Relaxed structures: Cmc21 Bi2GeO5(100) on Pm-3m SrTiO3(100)

1 cell of Bi2GeO5(100) on 2 of SrTiO3(100), with [010] along [011]; the film is strained by +3.0% and +0.6% in the plane and −1.1% along its normal. The learned potential PET-MAD placed the film on the substrate, for up to three pairs of terminations. DFT then relaxed up to 6 Å on each side of the interface, with the rest of the substrate held and the rest of the film rigid, and the same atoms of each slab alone.

The interface (12 Bi, 6 Ge, 60 O, 10 Sr and 10 Ti atoms), relaxed in r2SCAN+rVV10:
98
Lattice="3.902 3.902 0 -3.902 3.902 0 0 0 56" pbc="T T F"
O 1.948 1.948 7.191
O 1.948 5.85 7.191
Sr -3.898 3.904 7.399
Sr 0.004 3.904 7.399
O -0.001 1.949 9.137
Ti -1.95 1.952 9.091
Ti 1.952 1.952 9.091
O -1.952 3.9 9.136
O 1.95 3.9 9.136
O -0.001 5.851 9.137
O 1.95 1.949 11.102
Sr -3.9 3.903 11.145
Sr 0.002 3.903 11.145
O 1.95 5.851 11.102
Ti -1.951 1.951 13.037
O 0 1.951 13.037
Ti 1.951 1.951 13.037
O -1.951 3.902 13.037
O 1.951 3.902 13.037
O 0 5.853 13.037
Sr 0 0 14.988
O -1.951 1.951 14.988
O 1.951 1.951 14.988
Sr 0 3.902 14.988
Ti -1.951 1.951 16.939
O 0 1.951 16.939
Ti 1.951 1.951 16.939
O -1.951 3.902 16.939
O 1.951 3.902 16.939
O 0 5.853 16.939
Sr 0 0 18.89
O -1.951 1.951 18.89
O 1.951 1.951 18.89
Sr 0 3.902 18.89
O -2.004 3.913 20.762
Ti -1.969 5.812 20.838
O 0.008 5.804 20.824
Ti 1.927 5.836 20.834
O 0.01 2.02 20.855
O 2.012 3.914 20.892
O -1.961 2.112 22.783
Sr -0.028 3.86 22.774
O -1.895 5.743 22.799
Sr -0.019 7.761 22.776
O 1.75 3.968 24.484
O 0.019 1.757 24.75
Ti -1.954 5.739 24.743
Ti 2.02 5.73 24.696
O 0.017 6.257 24.776
O -1.695 3.953 24.917
O 2.098 2.367 26.628
O 1.657 5.61 26.667
Bi 0.149 7.178 26.834
Bi 0.632 3.827 27.389
O -0.227 5.599 28.671
O 2.249 4.132 28.798
O 0.659 1.766 29.245
O -1.66 3.299 29.262
Ge -1.582 5.089 29.635
Ge -1.117 1.64 29.663
O -1.229 5.378 31.312
O 2.528 5.215 31.35
Bi 0.485 3.76 32.268
Bi 0.23 7.417 32.271
O 0.407 1.525 33.548
O 2.359 3.475 33.522
O 0.511 5.532 33.52
O -1.438 3.584 33.552
Bi -1.471 1.81 34.8
Bi -1.722 5.464 34.8
O 0.411 2.946 35.904
O -2.88 3.579 35.894
Ge 0.778 3.722 37.408
O 2.558 4.014 37.41
O -0.031 5.326 37.408
Ge 0.264 7.11 37.406
O 0.414 2.942 38.911
O -2.876 3.582 38.915
Bi -1.466 1.809 40.014
Bi -1.721 5.466 40.017
O 0.408 1.524 41.268
O 2.357 3.476 41.294
O -1.44 3.581 41.266
O 0.513 5.535 41.298
Bi 0.48 3.761 42.546
Bi 0.229 7.415 42.546
O 2.451 5.045 43.56
O -1.06 5.437 43.557
Ge -1.123 1.701 45.172
Ge -1.615 5.11 45.171
O 0.655 1.899 45.411
O -1.814 3.332 45.408
O 2.248 4.46 46.363
O -0.472 5.636 46.362
Bi 0.66 3.885 47.795
Bi 0.102 7.231 47.791
O 2.242 2.933 48.745
O 1.052 5.651 48.748

The strained slab of Cmc21 Bi2GeO5(100) alone (12 Bi, 6 Ge and 30 O atoms), relaxed in r2SCAN+rVV10:
48
Lattice="3.902 3.902 0 -3.902 3.902 0 0 0 35.84" pbc="T T F"
O 2.227 2.922 6.619
O 1.078 5.674 6.62
Bi 0.637 3.903 7.532
Bi 0.095 7.263 7.532
O 2.221 4.453 8.999
O -0.455 5.678 8.998
O 0.636 1.891 9.903
O -1.796 3.362 9.903
Ge -1.144 1.718 10.159
Ge -1.622 5.143 10.16
O 2.436 5.103 11.787
O -1.106 5.465 11.787
Bi 0.475 3.782 12.776
Bi 0.22 7.439 12.779
O 2.349 3.497 14.03
O 0.501 5.553 14.028
O 0.397 1.547 14.056
O -1.448 3.605 14.06
Bi -1.481 1.832 15.308
Bi -1.732 5.486 15.308
O 0.4 2.967 16.412
O -2.889 3.601 16.402
Ge 0.769 3.744 17.916
O 2.548 4.036 17.918
O -0.041 5.348 17.916
Ge 0.254 7.131 17.914
O 0.403 2.964 19.419
O -2.886 3.604 19.423
Bi -1.476 1.831 20.522
Bi -1.731 5.488 20.525
O 0.398 1.546 21.776
O 2.347 3.498 21.802
O -1.45 3.602 21.773
O 0.503 5.556 21.806
Bi 0.47 3.783 23.054
Bi 0.219 7.437 23.054
O 2.441 5.067 24.068
O -1.07 5.459 24.065
Ge -1.133 1.722 25.68
Ge -1.625 5.132 25.679
O 0.645 1.921 25.919
O -1.824 3.354 25.916
O 2.239 4.482 26.871
O -0.482 5.658 26.87
Bi 0.65 3.907 28.303
Bi 0.092 7.253 28.299
O 2.232 2.955 29.253
O 1.042 5.673 29.256

The interface (12 Bi, 6 Ge, 60 O, 10 Sr and 10 Ti atoms), relaxed in r2SCAN+rVV10:
98
Lattice="3.902 3.902 0 -3.902 3.902 0 0 0 56" pbc="T T F"
O 0.046 1.98 7.015
O -1.913 3.937 7.009
O 1.989 3.937 7.009
O 0.046 5.881 7.015
Ti 1.89 1.905 7.103
Ti 1.89 5.806 7.103
Sr -0.035 3.886 8.843
Sr 3.867 3.886 8.843
O -1.932 1.957 8.943
O -1.932 5.859 8.943
Ti 1.908 1.948 10.911
O 0.022 1.952 10.893
O -1.923 3.902 10.894
O 1.979 3.902 10.894
Ti 1.908 5.85 10.911
O 0.022 5.854 10.893
Sr 0 0 12.833
O -1.951 1.951 12.833
O 1.951 1.951 12.833
Sr 0 3.902 12.833
Ti -1.951 1.951 14.784
O 0 1.951 14.784
Ti 1.951 1.951 14.784
O -1.951 3.902 14.784
O 1.951 3.902 14.784
O 0 5.853 14.784
Sr 0 0 16.735
O -1.951 1.951 16.735
O 1.951 1.951 16.735
Sr 0 3.902 16.735
Ti -1.951 1.951 18.686
O 0 1.951 18.686
Ti 1.951 1.951 18.686
O -1.951 3.902 18.686
O 1.951 3.902 18.686
O 0 5.853 18.686
O 1.997 2.006 20.615
Sr 0.02 3.915 20.606
O 1.89 5.788 20.646
Sr -0.004 7.795 20.602
O -1.988 3.887 22.443
Ti -1.888 1.978 22.539
O -0.017 2.001 22.452
O 2.007 3.928 22.705
Ti -1.941 5.819 22.666
O 0.02 5.813 22.704
Sr 0.109 3.922 24.417
Sr 0.024 7.735 24.386
O 1.71 1.757 24.463
O -1.712 2.273 24.694
O 2.158 3.911 26.146
O -0.04 5.688 26.193
Bi 1.893 5.841 26.83
Bi 2.254 2.34 27.482
O 0.042 7.197 28.428
O 0.95 4.051 28.558
O -1.64 4.353 29.793
O -0.263 1.822 29.859
Ge -0.007 3.599 29.916
Ge -3.42 4.112 29.897
O 0.102 7.255 31.403
O 0.623 3.958 31.491
Bi 2.096 2.2 32.507
Bi 1.841 5.856 32.509
O 0.174 2.023 33.791
O -1.884 3.867 33.787
O 2.122 3.971 33.758
O 0.068 5.817 33.76
Bi 0.14 0.25 35.038
Bi -0.111 3.903 35.039
O -1.268 2.019 36.132
O -1.88 5.287 36.143
O 1.58 3.766 37.646
Ge 1.875 5.549 37.644
Ge -1.512 6.063 37.646
O 0.268 6.355 37.648
O -1.877 5.283 39.149
O -1.265 2.022 39.153
Bi 0.145 0.249 40.253
Bi -0.11 3.905 40.255
O 0.171 2.02 41.504
O -1.883 3.866 41.506
O 2.124 3.974 41.536
O 0.067 5.818 41.533
Bi 2.091 2.201 42.784
Bi 1.84 5.854 42.785
O 0.551 3.876 43.795
O 0.16 7.386 43.799
Ge -0.003 3.549 45.409
Ge -3.414 4.042 45.411
O -0.202 1.771 45.647
O -1.635 4.24 45.65
O 1.139 4.076 46.6
O -0.042 6.802 46.601
Bi 2.271 2.324 48.034
Bi 1.714 5.671 48.03
O 2.663 4.09 48.986
O -0.049 5.275 48.984
